Relaxed structures from a DFT study of an O vacancy holding one H in amorphous In-Ga-Zn oxide (In:Ga:Zn = 1:4:1)

They can include metastable forms and reference structures, such as a clean host or a free molecule. Learned potentials proposed many of the starting structures, and made any amorphous part.

A periodic cell (Ga48HIn12O101Zn12, charge +1), relaxed in r2SCAN:
174
Lattice="12.8583 0 0 0 12.8583 0 0 0 12.8583" pbc="T T T"
Ga 1.679 9.19 0.036
O 4.013 6.589 0.065
O 0.736 7.425 0.051
Ga 6.229 10.229 0.133
Ga 11.871 8.186 0.193
O 2.667 10.894 0.167
Ga 9.795 2.473 0.285
In 1.725 12.829 0.258
Ga 3.24 4.922 0.44
Ga 7.042 6.862 0.42
O 7.526 11.57 0.563
O 6.066 1.23 0.667
O 8.471 5.796 0.742
O 11.155 6.44 0.685
Zn 11.68 12.398 0.809
O 11.246 1.579 0.883
O 4.15 3.37 0.927
O 7.036 8.656 0.853
O 1.479 2.105 1.179
Ga 5.091 12.532 1.246
Zn 7.081 4.312 1.397
Ga 9.028 11.412 1.64
O 3.445 0.428 1.69
O 8.645 2.875 1.692
O 5.262 10.728 1.695
O 6.072 6.005 1.758
O 2.012 8.861 1.842
O 0.504 12.188 1.824
Ga 3.113 2.278 1.981
In 12.566 2.739 2.038
Ga 4.428 6.779 1.987
O 11.738 8.793 2.049
Zn 3.567 9.94 2.185
Zn 7.171 1.536 2.286
O 3.044 5.551 2.279
Ga 11.319 6.002 2.445
O 10.609 11.981 2.487
O 11.07 4.184 2.584
Ga 0.558 8.243 2.727
O 8.825 9.808 2.657
O 4.707 8.348 2.764
O 0.224 6.411 2.934
In 6.773 8.887 2.935
O 8.24 12.796 2.989
O 6.534 3.218 3.053
O 5.651 0.201 3.211
Ga 9.42 3.572 3.208
Ga 10.302 8.887 3.239
O 10.094 7.032 3.438
Ga 0.312 12.84 3.469
O 11.905 1.339 3.604
O 0.999 3.705 3.567
Ga 1.675 5.414 3.568
Ga 10.045 0.452 3.661
O 3.691 2.485 3.766
In 3.698 0.117 3.975
O 3.303 10.915 3.982
Ga 6.914 12.017 4.067
O 1.768 0.677 4.318
Ga 5.345 3.056 4.307
O 9.576 2.14 4.393
O 8.582 4.666 4.367
O 0.611 8.84 4.413
O 6.202 10.329 4.405
Ga 8.665 6.451 4.499
O 7.224 7.569 4.458
Zn 1.598 10.434 4.74
Zn 1.671 2.528 4.91
O 12.854 11.649 4.869
H 3.558 8.559 4.961
O 2.279 6.232 5.122
O 10.577 9.327 5.09
Ga 4.508 9.765 5.054
Zn 11.564 2.441 5.224
O 10.023 12.345 5.289
Ga 11.244 10.982 5.462
O 7.25 12.485 5.843
O 4.495 0.478 5.92
O 11 4.104 5.927
Zn 9.154 3.422 6.034
O 5.424 3.008 6.132
In 1.085 7.823 6.147
O 5.867 5.661 6.267
O 9.01 7.059 6.252
O 12.743 1.608 6.437
O 12.025 7.008 6.374
In 3.861 6.251 6.491
Ga 10.517 8.028 6.542
O 2.36 2.695 6.647
O 1.655 9.895 6.619
In 6.986 7.47 6.726
O 4.573 10.723 6.687
Ga 8.895 12.758 6.728
Ga 3.964 1.959 6.833
O 4.916 8.008 6.82
Ga 5.662 12.206 6.785
In 0.458 12.588 6.958
Ga 11.695 5.276 7.118
O 11.792 11.199 7.227
O 9.291 1.578 7.309
Ga 6.34 4.233 7.292
O 8.149 4.364 7.318
O 0.545 4.844 7.594
Ga 2.929 10.69 7.629
O 2.336 12.418 7.744
O 2.121 7.269 7.863
In 0.641 2.76 8.048
O 9.071 11.379 7.958
O 3.561 4.944 8.084
O 10.467 8.761 8.241
O 6.641 9.192 8.309
O 10.564 5.921 8.423
Ga 4.917 8.615 8.55
Ga 10.661 10.571 8.508
O 6.334 12.495 8.451
O 4.286 1.893 8.634
Ga 1.881 5.477 8.685
O 11.543 3.188 8.829
O 7.519 6.583 8.821
Ga 10.016 2.196 8.871
Ga 8.912 5.202 8.875
O 3.385 9.55 9.017
O 0.526 0.813 9.108
O 5.86 4.078 9.1
In 7.492 10.801 9.248
Ga 3.991 3.61 9.365
O 1.984 3.567 9.547
Ga 5.267 0.638 9.596
Ga 1.941 8.251 9.631
Ga 2.152 0.002 9.699
O 8.922 3.47 9.687
O 4.607 7.217 9.738
In 11.296 7.442 9.827
O 0.172 8.814 9.82
O 3.95 12.269 9.804
Zn 5.927 5.797 9.876
O 10.612 0.928 10.174
O 11.057 10.954 10.235
O 1.876 6.435 10.261
O 1.601 11.178 10.28
Ga 7.945 7.592 10.386
O 8.294 9.349 10.584
Ga 12.422 1.029 10.72
Zn 11.576 3.94 10.653
O 9.26 6.286 10.698
O 7.975 12.177 10.713
O 6.136 1.522 10.934
O 12.072 5.787 10.91
Ga 12.814 10.592 10.865
Zn 7.741 2.98 11.046
O 3.908 3.439 11.234
In 3.682 10.747 11.186
O 2.314 1.073 11.348
Ga 9.622 12.739 11.314
O 0.016 2.663 11.372
Ga 1.884 2.94 11.35
O 2.756 8.692 11.398
O 6.53 6.904 11.483
Ga 4.478 7.735 11.519
O 5.302 9.407 11.592
Zn 9.816 9.976 11.601
Ga 0.823 6.051 11.727
O 10.67 8.302 11.686
O 12.706 12.511 11.897
Ga 6.971 0.153 12.126
O 10.226 3.92 12.131
O 8.672 1.321 12.173
O 5.338 11.95 12.232
Ga 5.254 2.678 12.342
O 6.682 3.815 12.382
Ga 9.867 5.713 12.405
O 1.667 4.552 12.461
O 12.819 9.854 12.563
O 10.057 11.56 12.731

A periodic cell (Ga48HIn12O101Zn12, charge +1), relaxed in HSE06:
174
Lattice="12.8583 0 0 0 12.8583 0 0 0 12.8583" pbc="T T T"
O 0.736 7.423 0.043
Ga 1.673 9.202 0.03
O 4.017 6.582 0.065
O 2.646 10.909 0.146
Ga 11.875 8.176 0.184
Ga 6.214 10.233 0.155
Ga 9.796 2.485 0.289
In 1.704 12.831 0.261
Ga 7.045 6.881 0.42
Ga 3.229 4.925 0.454
O 7.519 11.571 0.569
O 6.057 1.226 0.664
O 8.468 5.81 0.732
O 11.147 6.442 0.683
Zn 11.668 12.422 0.808
O 11.245 1.605 0.897
O 4.129 3.365 0.912
O 7.03 8.667 0.874
O 1.465 2.109 1.206
Ga 5.076 12.539 1.24
Zn 7.084 4.319 1.384
Ga 9.021 11.41 1.639
O 3.438 0.43 1.689
O 8.652 2.889 1.695
O 6.076 6.01 1.745
O 5.24 10.745 1.697
O 2.007 8.871 1.829
O 0.491 12.204 1.827
Ga 3.107 2.271 1.978
Ga 4.437 6.777 1.98
O 11.742 8.782 2.045
In 12.565 2.737 2.067
Zn 3.568 9.926 2.209
Zn 7.169 1.543 2.276
O 3.048 5.56 2.281
Ga 11.327 6.008 2.439
O 10.589 11.999 2.477
O 11.079 4.191 2.585
Ga 0.562 8.244 2.718
O 4.719 8.345 2.747
O 8.834 9.804 2.652
O 0.231 6.414 2.925
In 6.776 8.884 2.947
O 8.23 12.802 2.996
O 6.538 3.221 3.056
O 5.639 0.211 3.221
Ga 9.434 3.575 3.207
Ga 10.309 8.887 3.234
O 10.1 7.036 3.435
Ga 0.313 12.845 3.475
O 11.904 1.336 3.615
O 1.001 3.721 3.579
Ga 1.679 5.422 3.572
Ga 10.035 0.453 3.663
O 3.696 2.494 3.755
In 3.697 0.113 3.976
O 3.3 10.919 3.997
Ga 6.907 12.036 4.071
O 1.779 0.69 4.287
Ga 5.346 3.049 4.298
O 9.581 2.144 4.388
O 8.601 4.679 4.358
O 0.637 8.82 4.405
O 6.209 10.343 4.389
Ga 8.671 6.461 4.495
O 7.226 7.569 4.456
Zn 1.59 10.426 4.756
Zn 1.701 2.533 4.898
H 3.632 8.542 4.946
O 0.005 11.657 4.877
O 2.295 6.233 5.124
O 10.601 9.333 5.081
Ga 4.521 9.79 5.051
Zn 11.546 2.413 5.255
O 10.021 12.344 5.289
Ga 11.251 10.991 5.459
O 4.494 0.478 5.92
O 11.003 4.093 5.943
O 7.245 12.481 5.853
Zn 9.149 3.454 6.024
O 5.422 3.015 6.119
In 1.085 7.803 6.139
O 9.003 7.086 6.242
O 5.861 5.662 6.268
O 12.026 7.004 6.369
O 12.742 1.598 6.459
In 3.864 6.256 6.501
Ga 10.524 8.031 6.533
O 2.358 2.674 6.649
O 1.671 9.851 6.614
In 6.981 7.457 6.728
O 4.571 10.727 6.687
Ga 8.895 12.754 6.731
Ga 3.972 1.965 6.827
Ga 5.657 12.208 6.791
O 4.927 7.989 6.851
In 0.44 12.597 6.998
Ga 11.695 5.276 7.118
O 11.79 11.204 7.224
O 9.298 1.564 7.319
Ga 6.33 4.237 7.292
O 8.137 4.361 7.323
O 0.536 4.837 7.607
Ga 2.924 10.667 7.625
O 2.311 12.381 7.756
O 2.114 7.258 7.856
O 9.073 11.374 7.958
In 0.639 2.761 8.051
O 3.554 4.936 8.071
O 10.492 8.757 8.229
O 6.638 9.202 8.322
O 10.564 5.921 8.42
Ga 10.662 10.563 8.501
O 6.316 12.476 8.462
O 4.309 1.893 8.619
Ga 4.925 8.612 8.568
Ga 1.883 5.473 8.678
O 11.547 3.173 8.841
O 7.526 6.583 8.824
Ga 10.017 2.193 8.876
Ga 8.913 5.2 8.873
O 3.385 9.539 9.016
O 0.528 0.811 9.113
O 5.845 4.096 9.092
In 7.501 10.803 9.247
Ga 3.99 3.603 9.355
O 1.989 3.559 9.534
Ga 5.258 0.632 9.598
Ga 1.943 8.243 9.624
O 8.916 3.468 9.681
Ga 2.137 12.844 9.714
O 4.613 7.222 9.758
In 11.3 7.437 9.826
O 0.175 8.796 9.813
O 3.935 12.278 9.826
Zn 5.938 5.808 9.889
O 10.608 0.927 10.186
O 1.881 6.433 10.25
O 11.073 10.943 10.219
O 1.592 11.164 10.28
Ga 7.958 7.594 10.383
O 8.31 9.349 10.562
Ga 12.421 1.03 10.724
Zn 11.584 3.944 10.66
O 9.27 6.291 10.695
O 7.971 12.175 10.718
O 6.133 1.508 10.936
O 12.087 5.792 10.897
Ga 12.814 10.566 10.853
Zn 7.738 2.957 11.042
O 3.906 3.403 11.215
In 3.677 10.75 11.194
Ga 1.889 2.936 11.336
Ga 9.607 12.754 11.325
O 2.289 1.065 11.356
O 0.025 2.664 11.361
O 2.747 8.694 11.397
O 6.552 6.921 11.485
Ga 4.456 7.742 11.528
O 5.278 9.407 11.625
Zn 9.83 9.98 11.583
Ga 0.833 6.055 11.716
O 10.682 8.303 11.675
O 12.701 12.518 11.902
Ga 6.96 0.144 12.128
O 10.219 3.926 12.127
O 8.668 1.331 12.181
O 5.337 11.947 12.236
Ga 5.249 2.677 12.336
O 6.676 3.806 12.375
O 1.683 4.556 12.44
Ga 9.861 5.714 12.402
O 12.815 9.843 12.551
O 10.045 11.567 12.723
